Relaxed point defects in GaN (F-43m)

Each is one defect in a periodic cell, named by the atoms that it adds and removes. Nearby atoms may have rearranged, and its site needn't be the most stable one. Unless it was free, the lattice is the bulk crystal's, which may come from another functional.

One interstitial Ar atom (ArGa27N27), relaxed in r2SCAN:
55
Lattice="-6.7466 0 6.7466 0 6.7466 6.7466 -6.7466 6.7466 0" pbc="T T T"
Ga -2.239 2.238 0.027
Ga -4.505 4.503 0.027
Ga -2.237 0.025 2.241
Ga -0.027 2.236 2.241
Ga -6.719 4.506 2.242
Ga -4.509 6.717 2.241
N -3.372 3.37 3.376
N -5.622 5.621 3.381
N -7.869 7.868 3.38
Ga -4.506 0.023 4.51
Ga -6.723 2.24 4.509
Ga -4.498 4.497 4.501
Ga -0.025 4.503 4.509
Ga -6.746 6.745 4.476
Ga -2.24 6.72 4.509
Ga -8.993 8.991 4.501
Ga -8.864 4.626 4.623
Ga -4.624 8.859 4.623
N -5.623 3.375 5.626
N -3.376 5.622 5.627
N -10.117 7.868 5.627
N -7.87 10.115 5.627
N -7.805 5.686 5.694
N -5.687 7.804 5.694
Ga -4.508 2.237 6.722
Ga -6.746 4.47 6.749
Ga -2.238 4.506 6.722
Ga -9.021 6.745 6.749
Ga -4.471 6.745 6.749
Ga -6.747 9.02 6.749
Ga -6.746 13.49 6.746
N -10.12 10.118 7.726
N -5.689 5.688 7.81
N -7.808 7.806 7.813
N -7.869 3.375 7.872
N -10.116 5.622 7.873
N -12.371 7.866 7.872
N -3.376 7.867 7.872
N -5.623 10.114 7.873
N -7.867 12.369 7.872
Ga -4.623 4.623 8.868
Ga -8.877 8.873 8.866
Ga -8.993 4.497 8.995
Ga -6.748 6.747 9.025
Ga -4.499 8.99 8.995
N -7.869 5.623 10.12
N -10.126 7.724 10.125
N -5.625 7.868 10.121
N -12.514 10.114 10.122
Ar -10.125 10.123 10.125
N -7.729 10.124 10.125
N -10.115 12.516 10.123
N -7.869 7.868 12.373
N -12.369 12.366 12.373
N -10.118 10.117 12.516

One interstitial Ar atom (ArGa27N27, charge +2), loosely relaxed in r2SCAN:
55
Lattice="-6.7466 0 6.7466 0 6.7466 6.7466 -6.7466 6.7466 0" pbc="T T T"
Ga -4.508 4.506 0.027
Ga -2.203 0.062 2.178
Ga -0.065 2.201 2.178
Ga -4.509 2.28 2.3
Ga -6.733 4.504 2.3
Ga -2.282 4.506 2.3
Ga -4.507 6.731 2.3
N -3.379 3.376 3.434
N -5.631 5.629 3.434
N -7.878 7.876 3.376
Ga -4.504 4.503 4.501
Ga -6.771 6.769 4.515
Ga -8.985 8.981 4.515
Ga -6.753 2.258 4.565
Ga -8.938 4.534 4.564
Ga -11.221 6.817 4.561
Ga -2.262 6.753 4.565
Ga -4.537 8.937 4.564
Ga -6.82 11.22 4.561
N -7.857 10.066 5.649
N -7.902 5.69 5.652
N -10.068 7.853 5.65
N -5.692 7.9 5.652
N -5.583 3.427 5.786
N -3.429 5.582 5.786
Ga -6.955 4.549 6.764
Ga -8.991 6.767 6.824
Ga -4.553 6.953 6.765
Ga -11.207 8.8 6.763
Ga -6.77 8.989 6.824
Ga -8.803 11.206 6.762
Ga -4.505 4.504 7.36
N -5.766 5.762 7.763
N -9.993 9.992 7.762
N -7.934 3.384 7.895
N -10.133 5.627 7.909
N -12.374 7.826 7.893
N -3.387 7.93 7.895
N -5.629 10.13 7.909
N -7.828 12.372 7.893
N -7.88 7.878 7.962
Ga -6.768 6.766 9.092
Ga -8.992 8.99 9.092
Ar -11.251 11.25 9.916
N -7.9 5.617 10.188
N -10.143 7.859 10.187
N -5.618 7.897 10.187
N -7.86 10.139 10.187
N -12.635 9.868 10.272
N -9.868 12.632 10.273
N -7.88 7.878 12.422
N -10.146 10.145 12.353
N -12.362 12.359 12.351
Ga -9.034 9.032 13.489
Ga -13.473 13.471 13.489

One interstitial Ar atom (ArGa27N27, charge +1, atomic moments summing to 0.8 μB), relaxed in r2SCAN:
55
Lattice="-6.7466 0 6.7466 0 6.7466 6.7466 -6.7466 6.7466 0" pbc="T T T"
Ga -4.507 4.505 0.02
Ga -2.21 0.056 2.206
Ga -0.058 2.208 2.207
Ga -4.502 2.271 2.299
Ga -6.739 4.509 2.298
Ga -2.273 4.499 2.299
Ga -4.51 6.737 2.298
N -3.378 3.376 3.434
N -5.633 5.632 3.434
N -7.88 7.878 3.361
Ga -4.505 4.504 4.503
Ga -6.787 6.787 4.513
Ga -8.972 8.967 4.514
Ga -6.753 2.257 4.553
Ga -8.96 4.564 4.55
Ga -11.196 6.796 4.553
Ga -2.259 6.752 4.553
Ga -4.564 8.959 4.551
Ga -6.799 11.192 4.553
N -7.888 5.684 5.668
N -10.075 7.868 5.67
N -5.685 7.888 5.669
N -7.871 10.071 5.669
N -5.589 3.42 5.774
N -3.422 5.587 5.774
Ga -6.95 4.54 6.756
Ga -8.991 6.766 6.818
Ga -4.542 6.948 6.757
Ga -11.217 8.806 6.76
Ga -6.769 8.989 6.819
Ga -8.808 11.215 6.759
Ga -4.506 4.504 7.391
N -5.776 5.773 7.729
N -9.983 9.982 7.729
N -7.928 3.378 7.89
N -10.133 5.623 7.914
N -12.38 7.831 7.892
N -3.381 7.925 7.89
N -5.625 10.131 7.914
N -7.832 12.378 7.892
N -7.88 7.878 7.966
Ga -6.762 6.759 9.084
Ga -8.998 8.997 9.085
Ar -11.252 11.249 9.766
N -7.892 5.612 10.187
N -10.146 7.864 10.186
N -5.614 7.89 10.186
N -7.866 10.144 10.186
N -12.76 9.744 10.396
N -9.748 12.759 10.396
N -10.146 10.145 12.348
N -12.362 12.359 12.349
N -7.879 7.877 12.416
Ga -9.034 9.032 13.483
Ga -13.472 13.47 13.486
